Relaxed crystal structures

BaBi2O5 (Cmcm), relaxed in r2SCAN:
{"group": "Cmcm", "cell": {"a": 4.299, "b": 11.765, "c": 11.184}, "sites": [["Ba", "4c", 0, 0.0956, 0.25], ["Bi", "8f", 0, 0.3629, 0.0569], ["O", "4c", 0, 0.3268, 0.25], ["O", "8f", 0, 0.1778, 0.5104], ["O", "8f", 0, 0.4522, 0.611]]}

BaB6O (P4/mmm), relaxed in r2SCAN:
{"group": "P4/mmm", "cell": {"a": 4.224, "c": 5.146}, "sites": [["Ba", "1d", 0.5, 0.5, 0.5], ["O", "1b", 0, 0, 0.5], ["B", "2g", 0, 0, 0.2248], ["B", "4l", 0.301, 0, 0]]}

BaB5O4 (Pmn21), relaxed in r2SCAN:
{"group": "Pmn2_1", "cell": {"a": 21.054, "b": 4.365, "c": 4.264}, "sites": [["Ba", "4b", 0.3899, 0.7241, 0.44], ["O", "4b", 0.3765, 0.2726, 0.8828], ["O", "4b", 0.3054, 0.8538, 0.913], ["O", "4b", 0.3084, 0.2262, 0.3213], ["O", "4b", 0.2638, 0.3646, 0.819], ["B", "4b", 0.3142, 0.1718, 0.9871], ["B", "4b", 0.2493, 0.6756, 0.9614], ["B", "4b", 0.4435, 0.2362, 0.9235], ["B", "2a", 0, 0.4692, 0.4234], ["B", "2a", 0, 0.0622, 0.4216], ["B", "2a", 0, 0.7636, 0.1268], ["B", "2a", 0, 0.7618, 0.7244]]}

BaB5O4 (Pmn21), relaxed in PBEsol:
{"group": "Pmn2_1", "cell": {"a": 20.972, "b": 4.348, "c": 4.25}, "sites": [["Ba", "4b", 0.3908, 0.7237, 0.44], ["O", "4b", 0.3764, 0.277, 0.8795], ["O", "4b", 0.3062, 0.8519, 0.911], ["O", "4b", 0.3089, 0.2251, 0.3228], ["O", "4b", 0.2632, 0.3627, 0.8204], ["B", "4b", 0.3142, 0.1717, 0.9866], ["B", "4b", 0.2493, 0.6752, 0.9625], ["B", "4b", 0.4432, 0.2372, 0.9228], ["B", "2a", 0, 0.4676, 0.4226], ["B", "2a", 0, 0.062, 0.4207], ["B", "2a", 0, 0.7628, 0.1256], ["B", "2a", 0, 0.7607, 0.7241]]}

Ba3B17O4 (Pmn21), relaxed in r2SCAN:
{"group": "Pmn2_1", "cell": {"a": 55.203, "b": 4.302, "c": 4.268}, "sites": [["Ba", "4b", 0.3038, 0.724, 0.438], ["Ba", "4b", 0.3842, 0.7295, 0.4294], ["Ba", "4b", 0.4614, 0.728, 0.4311], ["O", "4b", 0.2985, 0.2735, 0.8818], ["O", "4b", 0.2713, 0.8508, 0.9094], ["O", "4b", 0.2723, 0.2255, 0.3185], ["O", "4b", 0.2552, 0.3619, 0.8162], ["B", "4b", 0.2746, 0.1714, 0.9842], ["B", "4b", 0.2497, 0.6752, 0.9581], ["B", "4b", 0.324, 0.2345, 0.9239], ["B", "4b", 0.346, 0.5262, 0.9274], ["B", "4b", 0.3455, 0.9348, 0.9266], ["B", "4b", 0.346, 0.2314, 0.6318], ["B", "4b", 0.3455, 0.2322, 0.2249], ["B", "4b", 0.3682, 0.2287, 0.9303], ["B", "4b", 0.4, 0.2273, 0.9318], ["B", "4b", 0.4227, 0.5212, 0.9311], ["B", "4b", 0.4228, 0.9345, 0.9311], ["B", "4b", 0.4227, 0.2279, 0.6369], ["B", "4b", 0.4228, 0.228, 0.2255], ["B", "4b", 0.4455, 0.2279, 0.9312], ["B", "4b", 0.4773, 0.2281, 0.931], ["B", "2a", 0, 0.4786, 0.431], ["B", "2a", 0, 0.0653, 0.431], ["B", "2a", 0, 0.772, 0.1367], ["B", "2a", 0, 0.772, 0.7253]]}

Ba3B19O7 (Pmn21), relaxed in r2SCAN:
{"group": "Pmn2_1", "cell": {"a": 63.134, "b": 4.331, "c": 4.249}, "sites": [["Ba", "4b", 0.3284, 0.9747, 0.438], ["Ba", "4b", 0.3988, 0.9771, 0.4279], ["Ba", "4b", 0.4662, 0.9758, 0.43], ["O", "4b", 0.2604, 0.0114, 0.8157], ["O", "4b", 0.2641, 0.3902, 0.4047], ["O", "4b", 0.277, 0.884, 0.3132], ["O", "4b", 0.2863, 0.6167, 0.8139], ["O", "4b", 0.2989, 0.1063, 0.9], ["O", "4b", 0.3016, 0.4795, 0.3157], ["O", "4b", 0.3239, 0.5127, 0.8726], ["B", "4b", 0.2604, 0.086, 0.4619], ["B", "4b", 0.281, 0.9164, 0.9599], ["B", "4b", 0.2819, 0.5674, 0.4578], ["B", "4b", 0.3028, 0.4226, 0.9815], ["B", "4b", 0.3461, 0.4809, 0.9213], ["B", "4b", 0.3653, 0.7728, 0.9254], ["B", "4b", 0.365, 0.1828, 0.9247], ["B", "4b", 0.3654, 0.4787, 0.6296], ["B", "4b", 0.3649, 0.4794, 0.2235], ["B", "4b", 0.3848, 0.4763, 0.9288], ["B", "4b", 0.4126, 0.4753, 0.9308], ["B", "4b", 0.4324, 0.7683, 0.93], ["B", "4b", 0.4325, 0.1832, 0.9299], ["B", "4b", 0.4324, 0.4758, 0.6353], ["B", "4b", 0.4325, 0.4758, 0.2249], ["B", "4b", 0.4523, 0.4758, 0.9301], ["B", "4b", 0.4801, 0.4759, 0.9298], ["B", "2a", 0, 0.2316, 0.4299], ["B", "2a", 0, 0.8166, 0.4299], ["B", "2a", 0, 0.5241, 0.1351], ["B", "2a", 0, 0.5241, 0.7246]]}

Ba6B41O13 (C2), relaxed in r2SCAN:
{"group": "C2", "cell": {"a": 130.299, "b": 4.239, "c": 4.33, "beta": 90.24}, "sites": [["Ba", "4c", 0.0164, 0.0001, 0.5021], ["Ba", "4c", 0.0491, 0.0001, 0.5062], ["Ba", "4c", 0.0818, 0.0001, 0.5103], ["Ba", "4c", 0.1146, 0, 0.5145], ["Ba", "4c", 0.1473, 0.002, 0.5174], ["Ba", "4c", 0.1814, 0.992, 0.5242], ["B", "2a", 0, 0.2051, 0], ["B", "2a", 0, 0.7951, 0], ["B", "4c", 0, 0.5001, 0.2926], ["B", "4c", 0.0096, 0.5001, 0.0012], ["B", "4c", 0.0231, 0.5001, 0.0029], ["B", "4c", 0.0327, 0.2051, 0.0041], ["B", "4c", 0.0327, 0.5001, 0.2967], ["B", "4c", 0.0327, 0.5001, 0.7116], ["B", "4c", 0.0327, 0.7951, 0.0041], ["B", "4c", 0.0424, 0.5001, 0.0054], ["B", "4c", 0.0558, 0.5001, 0.0071], ["B", "4c", 0.0655, 0.2051, 0.0083], ["B", "4c", 0.0655, 0.5001, 0.3008], ["B", "4c", 0.0655, 0.5001, 0.7157], ["B", "4c", 0.0655, 0.7951, 0.0083], ["B", "4c", 0.0751, 0.5001, 0.0095], ["B", "4c", 0.0886, 0.5001, 0.0112], ["B", "4c", 0.0982, 0.2051, 0.0124], ["B", "4c", 0.0982, 0.5001, 0.305], ["B", "4c", 0.0982, 0.5001, 0.7199], ["B", "4c", 0.0982, 0.7951, 0.0124], ["B", "4c", 0.1078, 0.5001, 0.0136], ["B", "4c", 0.1213, 0.4999, 0.0154], ["B", "4c", 0.1309, 0.2048, 0.0166], ["B", "4c", 0.1309, 0.5, 0.3092], ["B", "4c", 0.131, 0.5, 0.7241], ["B", "4c", 0.131, 0.7949, 0.0166], ["B", "4c", 0.1406, 0.4992, 0.0183], ["B", "4c", 0.154, 0.5011, 0.019], ["B", "4c", 0.1635, 0.5044, 0.7238], ["B", "4c", 0.1634, 0.8004, 0.0179], ["B", "4c", 0.1637, 0.2061, 0.0172], ["B", "4c", 0.1636, 0.5051, 0.3138], ["B", "4c", 0.1728, 0.5085, 0.0168], ["B", "4c", 0.1938, 0.4479, 0.0777], ["B", "4c", 0.2043, 0.4692, 0.585], ["B", "4c", 0.2039, 0.9711, 0.9334], ["B", "4c", 0.2143, 0.9678, 0.4162], ["B", "4c", 0.2246, 0.466, 0.5852], ["B", "4c", 0.2345, 0.9671, 0.4239], ["B", "4c", 0.2349, 0.4673, 0.0784], ["B", "4c", 0.2448, 0.9665, 0.9175], ["O", "4c", 0.1836, 0.5568, 0.9863], ["O", "4c", 0.1944, 0.1132, 0.021], ["O", "4c", 0.1957, 0.5304, 0.3938], ["O", "4c", 0.2018, 0.615, 0.8844], ["O", "4c", 0.2062, 0.1157, 0.6167], ["O", "4c", 0.2125, 0.0245, 0.1109], ["O", "4c", 0.2144, 0.6137, 0.4931], ["O", "4c", 0.2243, 0.1142, 0.5136], ["O", "4c", 0.2268, 0.533, 0.8862], ["O", "4c", 0.2324, 0.6156, 0.3811], ["O", "4c", 0.2369, 0.1155, 0.1208], ["O", "4c", 0.2426, 0.0316, 0.6152], ["O", "4c", 0.2451, 0.6146, 0.9919]]}

Ba3B19O7 (P21), relaxed in r2SCAN:
{"group": "P2_1", "cell": {"a": 63.147, "b": 4.248, "c": 4.332, "beta": 90.04}, "sites": [["Ba", "2a", 0.0469, 0.993, 0.2771], ["Ba", "2a", 0.1173, 0.0016, 0.2722], ["Ba", "2a", 0.1847, -0.0001, 0.2745], ["Ba", "2a", 0.2522, 0.0001, 0.2752], ["Ba", "2a", 0.3197, 0.0023, 0.2745], ["Ba", "2a", 0.39, 0.9924, 0.2777], ["O", "2a", 0.0424, 0.5497, 0.7277], ["O", "2a", 0.0186, 0.5214, 0.148], ["O", "2a", 0.0195, 0.1112, 0.7745], ["O", "2a", 0.0046, 0.6139, 0.6369], ["O", "2a", 0.3946, 0.5579, 0.7399], ["O", "2a", 0.4169, 0.1148, 0.7733], ["O", "2a", 0.4196, 0.5313, 0.1459], ["O", "2a", 0.4321, 0.6165, 0.6359], ["O", "2a", 0.4413, 0.1172, 0.368], ["O", "2a", 0.4543, 0.0253, 0.8615], ["O", "2a", 0.4581, 0.6152, 0.2435], ["O", "2a", 0.4787, 0.1158, 0.2628], ["O", "2a", 0.4837, 0.5331, 0.6358], ["O", "2a", 0.4953, 0.6173, 0.1299], ["B", "2a", 0.0215, 0.4463, 0.8289], ["B", "2a", 0.9998, 0.4715, 0.3245], ["B", "2a", 0.0646, 0.5071, 0.7667], ["B", "2a", 0.0838, 0.5036, 0.476], ["B", "2a", 0.0834, 0.5044, 0.0659], ["B", "2a", 0.0839, 0.7996, 0.77], ["B", "2a", 0.0834, 0.2056, 0.7692], ["B", "2a", 0.1033, 0.5007, 0.7729], ["B", "2a", 0.1311, 0.4991, 0.7746], ["B", "2a", 0.1509, 0.4998, 0.4817], ["B", "2a", 0.1509, 0.4999, 0.0668], ["B", "2a", 0.1509, 0.7946, 0.7742], ["B", "2a", 0.1509, 0.2049, 0.7741], ["B", "2a", 0.1708, 0.4998, 0.7744], ["B", "2a", 0.1986, 0.5001, 0.7745], ["B", "2a", 0.2185, 0.5001, 0.4822], ["B", "2a", 0.2185, 0.5001, 0.0673], ["B", "2a", 0.2185, 0.7949, 0.7748], ["B", "2a", 0.2185, 0.2053, 0.7747], ["B", "2a", 0.2384, 0.5002, 0.7749], ["B", "2a", 0.2661, 0.5, 0.7753], ["B", "2a", 0.286, 0.5001, 0.483], ["B", "2a", 0.286, 0.5002, 0.0681], ["B", "2a", 0.286, 0.7948, 0.7755], ["B", "2a", 0.286, 0.2052, 0.7755], ["B", "2a", 0.3059, 0.4994, 0.7762], ["B", "2a", 0.3337, 0.5014, 0.7755], ["B", "2a", 0.3532, 0.5049, 0.4792], ["B", "2a", 0.353, 0.8007, 0.7732], ["B", "2a", 0.3535, 0.2067, 0.7725], ["B", "2a", 0.3535, 0.5056, 0.0691], ["B", "2a", 0.3723, 0.509, 0.7713], ["B", "2a", 0.4157, 0.4491, 0.83], ["B", "2a", 0.4374, 0.4707, 0.3363], ["B", "2a", 0.4365, 0.9725, 0.6847], ["B", "2a", 0.4579, 0.9693, 0.1666], ["B", "2a", 0.4791, 0.4675, 0.3346], ["B", "2a", 0.4996, 0.9688, 0.1731]]}

Ba3B19O7 (Pmn21), no spin, relaxed in r2SCAN:
{"group": "Pmn2_1", "cell": {"a": 63.133, "b": 4.331, "c": 4.249}, "sites": [["Ba", "4b", 0.3284, 0.0256, 0.438], ["Ba", "4b", 0.3988, 0.0235, 0.428], ["Ba", "4b", 0.4662, 0.0249, 0.4301], ["O", "4b", 0.2604, -0.0114, 0.8157], ["O", "4b", 0.2641, 0.6098, 0.4046], ["O", "4b", 0.277, 0.1161, 0.3132], ["O", "4b", 0.2989, 0.8939, 0.9], ["O", "4b", 0.2863, 0.3835, 0.8139], ["O", "4b", 0.3016, 0.5207, 0.3157], ["O", "4b", 0.3239, 0.4874, 0.8726], ["B", "4b", 0.2819, 0.4327, 0.4578], ["B", "4b", 0.281, 0.0838, 0.9599], ["B", "4b", 0.2604, 0.9141, 0.4619], ["B", "4b", 0.3028, 0.5775, 0.9815], ["B", "4b", 0.3461, 0.5195, 0.9213], ["B", "4b", 0.365, -0.1823, 0.9248], ["B", "4b", 0.3653, 0.2277, 0.9255], ["B", "4b", 0.3654, 0.5218, 0.6297], ["B", "4b", 0.3649, 0.5211, 0.2236], ["B", "4b", 0.3848, 0.5242, 0.9289], ["B", "4b", 0.4126, 0.5253, 0.9309], ["B", "4b", 0.4325, -0.1826, 0.93], ["B", "4b", 0.4324, 0.2324, 0.9301], ["B", "4b", 0.4324, 0.5249, 0.6354], ["B", "4b", 0.4325, 0.5248, 0.225], ["B", "4b", 0.4523, 0.5249, 0.9302], ["B", "4b", 0.4801, 0.5247, 0.93], ["B", "2a", 0, 1.1827, 0.43], ["B", "2a", 0, 0.7678, 0.43], ["B", "2a", 0, 0.4752, 0.1352], ["B", "2a", 0, 0.4752, 0.7248]]}

Ba3B19O7 (C2), relaxed in r2SCAN:
{"group": "C2", "cell": {"a": 63.134, "b": 4.249, "c": 4.331, "beta": 90.38}, "sites": [["Ba", "4c", 0.1716, 0.992, 0.5177], ["Ba", "4c", 0.1012, 0.0021, 0.5086], ["Ba", "4c", 0.0338, -0.0001, 0.5034], ["O", "4c", 0.2396, 0.6142, 0.4875], ["O", "4c", 0.2359, 0.0253, 0.1084], ["O", "4c", 0.223, 0.1167, 0.6135], ["O", "4c", 0.2137, 0.616, 0.8799], ["O", "4c", 0.2011, 0.5298, 0.389], ["O", "4c", 0.1984, 0.1142, 0.0155], ["O", "4c", 0.1761, 0.5573, 0.9801], ["B", "4c", 0.2396, 0.968, 0.413], ["B", "4c", 0.219, 0.4699, 0.5806], ["B", "4c", 0.2181, 0.9721, 0.9295], ["B", "4c", 0.1972, 0.4484, 0.0723], ["B", "4c", 0.1539, 0.5086, 0.0099], ["B", "4c", 0.1347, 0.5046, 0.7162], ["B", "4c", 0.135, 0.5053, 0.3062], ["B", "4c", 0.1346, 0.8003, 0.0102], ["B", "4c", 0.1351, 0.2064, 0.0095], ["B", "4c", 0.1152, 0.5011, 0.0108], ["B", "4c", 0.0874, 0.4991, 0.0091], ["B", "4c", 0.0676, 0.4999, 0.7142], ["B", "4c", 0.0675, 0.5, 0.2993], ["B", "4c", 0.0676, 0.7946, 0.0067], ["B", "4c", 0.0675, 0.205, 0.0067], ["B", "4c", 0.0477, 0.4998, 0.0048], ["B", "4c", 0.0199, 0.5001, 0.0019], ["B", "4c", 0, 0.5, 0.2925], ["B", "2a", 0, 0.2052, 0], ["B", "2a", 0, 0.7948, 0]]}

Ba9B60O20 (C2), relaxed in r2SCAN:
{"group": "C2", "cell": {"a": 96.791, "b": 4.242, "c": 4.33, "beta": 92.28}, "sites": [["Ba", "2a", 0, 0, 0], ["Ba", "4c", 0.0441, 0, 0.0392], ["Ba", "4c", 0.0882, 0.0001, 0.0783], ["Ba", "4c", 0.1322, 0.998, 0.1188], ["Ba", "4c", 0.1782, 0.0081, 0.1572], ["B", "4c", 0.0091, 0.5, 0.5081], ["B", "4c", 0.0221, 0.2051, 0.5196], ["B", "4c", 0.0221, 0.5, 0.2271], ["B", "4c", 0.0221, 0.5, 0.8122], ["B", "4c", 0.0221, 0.7949, 0.5196], ["B", "4c", 0.035, 0.5, 0.5311], ["B", "4c", 0.0532, 0.5, 0.5473], ["B", "4c", 0.0662, 0.2051, 0.5588], ["B", "4c", 0.0662, 0.5, 0.2663], ["B", "4c", 0.0662, 0.5, 0.8514], ["B", "4c", 0.0662, 0.7949, 0.5588], ["B", "4c", 0.0791, 0.5, 0.5704], ["B", "4c", 0.0973, 0.5002, 0.5864], ["B", "4c", 0.1103, 0.2053, 0.5979], ["B", "4c", 0.1102, 0.5001, 0.3053], ["B", "4c", 0.1103, 0.5001, 0.8904], ["B", "4c", 0.1102, 0.7952, 0.598], ["B", "4c", 0.1232, 0.5009, 0.609], ["B", "4c", 0.1414, 0.499, 0.6261], ["B", "4c", 0.154, 0.1997, 0.6397], ["B", "4c", 0.1543, 0.495, 0.3441], ["B", "4c", 0.1541, 0.4957, 0.9339], ["B", "4c", 0.1543, 0.7939, 0.6407], ["B", "4c", 0.1666, 0.4916, 0.6531], ["B", "4c", 0.1949, 0.552, 0.6201], ["B", "4c", 0.2085, 0.0288, 0.7777], ["B", "4c", 0.2091, 0.5307, 0.1267], ["B", "4c", 0.2225, 0.0321, 0.3086], ["B", "4c", 0.2364, 0.5339, 0.153], ["B", "4c", 0.2497, 0.0326, 0.3266], ["O", "4c", 0.1811, 0.4432, 0.6979], ["O", "4c", 0.1957, 0.8866, 0.6775], ["O", "4c", 0.1975, 0.4697, 0.3065], ["O", "4c", 0.2057, 0.3849, 0.8239], ["O", "4c", 0.2117, 0.8842, 0.0975], ["O", "4c", 0.2202, 0.9756, 0.6116], ["O", "4c", 0.2226, 0.3862, 0.2318], ["O", "4c", 0.2361, 0.8856, 0.2246], ["O", "4c", 0.2394, 0.4679, 0.8545], ["O", "4c", 0.2469, 0.3841, 0.3672]]}

Ba9B60O20 (P21), relaxed in r2SCAN:
{"group": "P2_1", "cell": {"a": 96.733, "b": 4.241, "c": 4.331, "beta": 90.07}, "sites": [["Ba", "2a", 0.0307, 0.9939, 0.2776], ["Ba", "2a", 0.0766, 0.0023, 0.2733], ["Ba", "2a", 0.1206, 0.0006, 0.2761], ["Ba", "2a", 0.1647, 0.0007, 0.2771], ["Ba", "2a", 0.2088, 0.0007, 0.2783], ["Ba", "2a", 0.2529, 0.0008, 0.2794], ["Ba", "2a", 0.297, 0.0008, 0.2806], ["Ba", "2a", 0.341, 0.0029, 0.2804], ["Ba", "2a", 0.3869, 0.993, 0.2839], ["O", "2a", 0.0277, 0.5503, 0.7281], ["O", "2a", 0.0121, 0.5222, 0.1483], ["O", "2a", 0.0127, 0.1115, 0.7748], ["O", "2a", 0.003, 0.6142, 0.6371], ["O", "2a", 0.3899, 0.5579, 0.746], ["O", "2a", 0.4044, 0.1145, 0.7796], ["O", "2a", 0.4063, 0.5316, 0.1522], ["O", "2a", 0.4144, 0.6163, 0.6423], ["O", "2a", 0.4204, 0.117, 0.3742], ["O", "2a", 0.4289, 0.0257, 0.8678], ["O", "2a", 0.4314, 0.615, 0.2499], ["O", "2a", 0.4448, 0.1156, 0.2694], ["O", "2a", 0.4481, 0.5342, 0.6417], ["O", "2a", 0.4557, 0.617, 0.1361], ["O", "2a", 0.4618, 0.1169, 0.8755], ["O", "2a", 0.4694, 0.0328, 0.3693], ["O", "2a", 0.4727, 0.616, 0.7457], ["O", "2a", 0.486, 0.116, 0.761], ["O", "2a", 0.4894, 0.5336, 0.1367], ["O", "2a", 0.497, 0.6168, 0.6306], ["B", "2a", 0.014, 0.4468, 0.8292], ["B", "2a", 0.9998, 0.4719, 0.3245], ["B", "2a", 0.0422, 0.5078, 0.7674], ["B", "2a", 0.0547, 0.5043, 0.4768], ["B", "2a", 0.0545, 0.505, 0.0667], ["B", "2a", 0.0548, 0.8004, 0.7709], ["B", "2a", 0.0545, 0.2062, 0.7701], ["B", "2a", 0.0674, 0.5014, 0.7739], ["B", "2a", 0.0856, 0.4998, 0.7758], ["B", "2a", 0.0985, 0.5005, 0.483], ["B", "2a", 0.0986, 0.5006, 0.0681], ["B", "2a", 0.0985, 0.7954, 0.7755], ["B", "2a", 0.0986, 0.2055, 0.7755], ["B", "2a", 0.1115, 0.5004, 0.7759], ["B", "2a", 0.1297, 0.5007, 0.7762], ["B", "2a", 0.1426, 0.5007, 0.484], ["B", "2a", 0.1426, 0.5007, 0.0691], ["B", "2a", 0.1426, 0.7956, 0.7766], ["B", "2a", 0.1426, 0.2057, 0.7765], ["B", "2a", 0.1556, 0.5007, 0.7769], ["B", "2a", 0.1738, 0.5007, 0.7774], ["B", "2a", 0.1867, 0.5007, 0.4852], ["B", "2a", 0.1867, 0.5007, 0.0702], ["B", "2a", 0.1867, 0.7957, 0.7777], ["B", "2a", 0.1867, 0.2058, 0.7777], ["B", "2a", 0.1997, 0.5007, 0.778], ["B", "2a", 0.2178, 0.5008, 0.7785], ["B", "2a", 0.2308, 0.5008, 0.4863], ["B", "2a", 0.2308, 0.5008, 0.0714], ["B", "2a", 0.2308, 0.7957, 0.7788], ["B", "2a", 0.2308, 0.2058, 0.7788], ["B", "2a", 0.2438, 0.5008, 0.7792], ["B", "2a", 0.2619, 0.5008, 0.7796], ["B", "2a", 0.2749, 0.5008, 0.4874], ["B", "2a", 0.2749, 0.5009, 0.0725], ["B", "2a", 0.2749, 0.7958, 0.78], ["B", "2a", 0.2749, 0.2059, 0.78], ["B", "2a", 0.2879, 0.5009, 0.7803], ["B", "2a", 0.306, 0.5007, 0.7809], ["B", "2a", 0.319, 0.5008, 0.4887], ["B", "2a", 0.319, 0.5008, 0.0738], ["B", "2a", 0.319, 0.7956, 0.7812], ["B", "2a", 0.319, 0.2057, 0.7811], ["B", "2a", 0.332, 0.5, 0.782], ["B", "2a", 0.3501, 0.5019, 0.7814], ["B", "2a", 0.3629, 0.5054, 0.4853], ["B", "2a", 0.3628, 0.8013, 0.7793], ["B", "2a", 0.3631, 0.2071, 0.7786], ["B", "2a", 0.3631, 0.5061, 0.0752], ["B", "2a", 0.3754, 0.5094, 0.7774], ["B", "2a", 0.4037, 0.4491, 0.8363], ["B", "2a", 0.4179, 0.4705, 0.3426], ["B", "2a", 0.4173, 0.9724, 0.6911], ["B", "2a", 0.4313, 0.9692, 0.1729], ["B", "2a", 0.4451, 0.4674, 0.3409], ["B", "2a", 0.4584, 0.9685, 0.1787], ["B", "2a", 0.4591, 0.4687, 0.8332], ["B", "2a", 0.4723, 0.9679, 0.6714], ["B", "2a", 0.4864, 0.468, 0.8349], ["B", "2a", 0.4997, 0.9685, 0.6724]]}
